Relaxed structures: P21/c Ca3WO6(10-1) on P-4m2 AlInAs2(112) [zincblende (110)]

1 cell of Ca3WO6(10-1) on 1 of AlInAs2(112), with [010] along [1-10]; the film is strained by +4.3% and +0.7% in the plane and −1.7% along its normal. The learned potential PET-MAD placed the film on the substrate, for up to three pairs of terminations. DFT then relaxed up to 6 Å on each side of the interface, with the rest of the substrate held and the rest of the film rigid, and the same atoms of each slab alone.

The strained slab of P21/c Ca3WO6(10-1) alone (21 Ca, 42 O and 7 W atoms), relaxed in r2SCAN+rVV10:
70
Lattice="5.8546 0 0 0 8.3105 0 0 0 32" pbc="T T F"
O 1.171 0.636 6.923
O 0.221 4.047 6.988
Ca 5.273 2.148 7.715
O 2.2 6.598 7.728
Ca 2.256 4.177 7.757
Ca 5.621 6.016 7.787
W 2.401 0.109 8.107
O 4.299 8.121 8.282
O 2.881 1.999 8.414
O 4.153 4.771 9.108
O 1.01 4.882 9.652
O 1.592 8.263 9.725
O 5.637 2.494 9.975
Ca 2.695 6.202 10.496
Ca 5.286 0.145 10.563
W 5.285 4.307 10.558
Ca 2.065 2.203 10.713
O 4.985 6.173 11.174
O 3.678 3.74 11.514
O 3.448 0.634 11.765
O 0.458 3.932 12.139
O 0.761 0.791 12.384
O 2.043 6.671 12.675
Ca 4.94 2.325 13.175
W 2.363 0.181 13.29
Ca 2.364 4.335 13.29
Ca 5.642 6.347 13.401
O 2.684 2.002 13.901
O 3.966 7.879 14.196
O 4.273 4.734 14.434
O 1.343 8.073 14.852
O 1.038 4.931 15.093
O 5.612 2.495 15.387
Ca 2.714 6.463 15.887
Ca 5.289 0.159 16.002
W 5.29 4.317 15.999
Ca 2.01 2.172 16.114
O 4.97 6.136 16.612
O 3.687 3.71 16.904
O 3.384 0.564 17.148
O 0.458 3.897 17.561
O 0.761 0.755 17.806
O 2.043 6.636 18.097
Ca 4.94 2.29 18.597
W 2.363 0.145 18.712
Ca 2.364 4.3 18.712
Ca 5.642 6.312 18.824
O 2.684 1.966 19.323
O 3.966 7.843 19.618
O 4.273 4.698 19.856
O 1.282 8.002 20.232
O 1.053 4.892 20.485
O 5.594 2.46 20.831
Ca 2.663 6.422 21.291
Ca 5.297 0.18 21.44
W 5.296 4.328 21.439
Ca 2.034 2.439 21.508
O 4.955 6.145 22.013
O 3.126 0.363 22.266
O 3.713 3.777 22.345
O 0.569 3.867 22.891
O 1.842 6.63 23.617
O 0.428 0.515 23.714
W 2.325 0.212 23.889
Ca 4.954 2.609 24.206
O 2.521 2.041 24.259
Ca 2.467 4.455 24.257
Ca 5.313 6.482 24.27
O 4.519 4.58 25.019
O 3.568 8.02 25.07

The interface (11 Al, 22 As, 21 Ca, 11 In, 42 O and 7 W atoms), relaxed in r2SCAN+rVV10:
114
Lattice="5.8546 0 0 0 8.3105 0 0 0 56" pbc="T T F"
As 4.309 1.824 7.142
As 4.106 6.201 7.317
In 5.434 4.046 7.904
Al 5.421 8.14 7.949
In 2.947 1.926 9.42
Al 2.928 6.101 9.473
As 1.459 8.08 9.467
As 1.482 4.103 9.66
As 4.375 6.022 11.508
Al 5.842 4.028 11.638
In 5.83 8.201 11.643
As 4.35 2.053 11.676
As 1.464 3.958 13.602
Al 2.927 1.97 13.691
In 2.927 6.125 13.691
As 1.464 8.292 13.78
As 4.391 1.895 15.68
In 0 4.063 15.769
Al 0 8.218 15.769
As 4.391 6.23 15.858
In 2.927 2.001 17.846
Al 2.927 6.156 17.846
As 1.464 8.144 17.757
As 1.464 4.168 17.935
As 4.391 6.081 19.835
Al 0 4.093 19.924
In 0 8.249 19.924
As 4.391 2.106 20.013
As 1.464 4.019 21.913
Al 2.927 2.031 22.002
In 2.927 6.187 22.002
As 1.464 0.043 22.091
Al 5.836 8.299 24.043
As 4.334 1.946 24.051
In 5.853 4.071 24.077
As 4.412 6.271 24.144
As 1.514 8.232 25.993
Al 2.891 6.174 26.096
In 2.969 2.107 26.335
As 1.412 4.212 26.268
In 5.437 8.183 27.681
As 4.061 6.114 28.203
Al 5.775 4.269 28.273
As 4.442 2.114 28.605
O 0.988 4.463 29.652
O 4.321 4.645 30.684
O 5.832 6.825 30.99
Ca 2.678 3.21 31.076
Ca 3.383 6.835 31.113
Ca 0.195 0.854 31.212
W 0.136 4.981 31.355
O 0.492 3.05 31.806
O 2.208 0.36 32.136
O 1.954 5.352 32.054
O 4.795 0.271 32.942
O 5.269 5.191 33.079
O 3.412 2.612 33.252
W 3.154 0.793 33.801
Ca 0.579 7.057 33.756
Ca 3.167 4.954 33.93
Ca 5.713 2.922 34.004
O 2.849 7.259 34.394
O 1.507 1.279 34.689
O 1.299 4.432 35.077
O 4.156 1.146 35.413
O 4.459 4.287 35.658
O 5.741 6.717 35.949
Ca 2.784 2.753 36.449
Ca 0.208 0.743 36.564
W 0.207 4.897 36.564
Ca 3.486 7.042 36.676
O 0.528 3.077 37.175
O 1.809 5.51 37.47
O 2.116 0.344 37.708
O 5.041 5.316 38.127
O 4.736 0.147 38.368
O 3.456 2.583 38.662
Ca 0.558 6.926 39.161
W 3.134 0.761 39.274
Ca 3.133 4.919 39.276
Ca 5.708 2.906 39.388
O 2.814 7.253 39.887
O 1.531 1.368 40.178
O 1.227 4.514 40.423
O 4.156 1.181 40.836
O 4.459 4.323 41.081
O 5.741 6.753 41.372
Ca 2.784 2.788 41.872
Ca 0.208 0.779 41.987
W 0.207 4.933 41.986
Ca 3.486 7.077 42.098
O 0.528 3.112 42.598
O 1.809 5.545 42.893
O 2.116 0.38 43.13
O 5.021 5.35 43.513
O 4.728 0.168 43.879
O 3.439 2.57 44.167
Ca 3.102 4.883 44.566
W 3.105 0.714 44.721
Ca 0.535 6.771 44.727
Ca 5.716 3.033 44.841
O 2.812 7.213 45.291
O 1.443 1.321 45.573
O 1.227 4.6 45.757
O 3.944 1.137 46.441
O 4.406 4.463 46.384
O 5.82 6.789 46.946
Ca 2.693 3.052 46.996
Ca 0.09 0.742 47.234
Ca 3.526 6.405 47.37
W 0.235 4.829 47.589
O 0.438 2.951 47.746
O 1.89 5.144 48.267
O 4.949 5.238 48.879

The strained slab of P21/c Ca3WO6(10-1) alone (21 Ca, 42 O and 7 W atoms), relaxed in r2SCAN+rVV10:
70
Lattice="5.8546 0 0 0 8.3105 0 0 0 33.6" pbc="T T F"
O 1.29 4.568 7.195
O 4.357 4.689 7.814
O 5.835 6.873 8.344
W 0.16 4.996 8.49
Ca 2.72 3.421 8.696
Ca 0.299 0.79 8.827
O 0.431 3.04 9.14
Ca 3.565 6.781 9.078
O 2.29 0.375 9.638
O 1.856 5.357 9.687
O 5.028 5.228 10.324
O 4.801 0.199 10.487
O 3.433 2.615 10.778
Ca 0.539 6.803 11.224
W 3.142 0.807 11.353
Ca 5.709 3.055 11.353
Ca 3.149 4.946 11.507
O 2.814 7.261 11.908
O 1.521 1.351 12.201
O 1.23 4.479 12.558
O 4.139 1.143 12.937
O 4.442 4.284 13.182
O 5.724 6.714 13.473
Ca 2.767 2.75 13.973
Ca 0.19 0.74 14.088
W 0.189 4.894 14.088
Ca 3.468 7.038 14.2
O 0.511 3.074 14.699
O 1.792 5.507 14.994
O 2.099 0.341 15.232
O 5.024 5.313 15.651
O 4.719 0.144 15.891
O 3.438 2.58 16.186
Ca 0.541 6.923 16.685
W 3.117 0.758 16.797
Ca 3.116 4.915 16.8
Ca 5.691 2.903 16.912
O 2.797 7.249 17.41
O 1.514 1.365 17.702
O 1.21 4.511 17.946
O 4.139 1.178 18.359
O 4.442 4.32 18.604
O 5.724 6.75 18.895
Ca 2.767 2.785 19.395
Ca 0.19 0.776 19.511
W 0.189 4.93 19.51
Ca 3.468 7.074 19.622
O 0.511 3.109 20.122
O 1.792 5.542 20.416
O 2.099 0.377 20.654
O 5.004 5.347 21.036
O 4.711 0.165 21.403
O 3.421 2.567 21.691
Ca 3.084 4.88 22.09
W 3.088 0.711 22.244
Ca 0.518 6.768 22.25
Ca 5.699 3.029 22.364
O 2.795 7.21 22.815
O 1.426 1.317 23.097
O 1.21 4.597 23.281
O 4.389 4.46 23.908
O 3.927 1.134 23.965
Ca 2.675 3.049 24.52
O 5.803 6.786 24.469
Ca 0.073 0.739 24.758
Ca 3.509 6.402 24.894
W 0.218 4.826 25.113
O 0.42 2.948 25.27
O 1.872 5.141 25.791
O 4.932 5.235 26.403
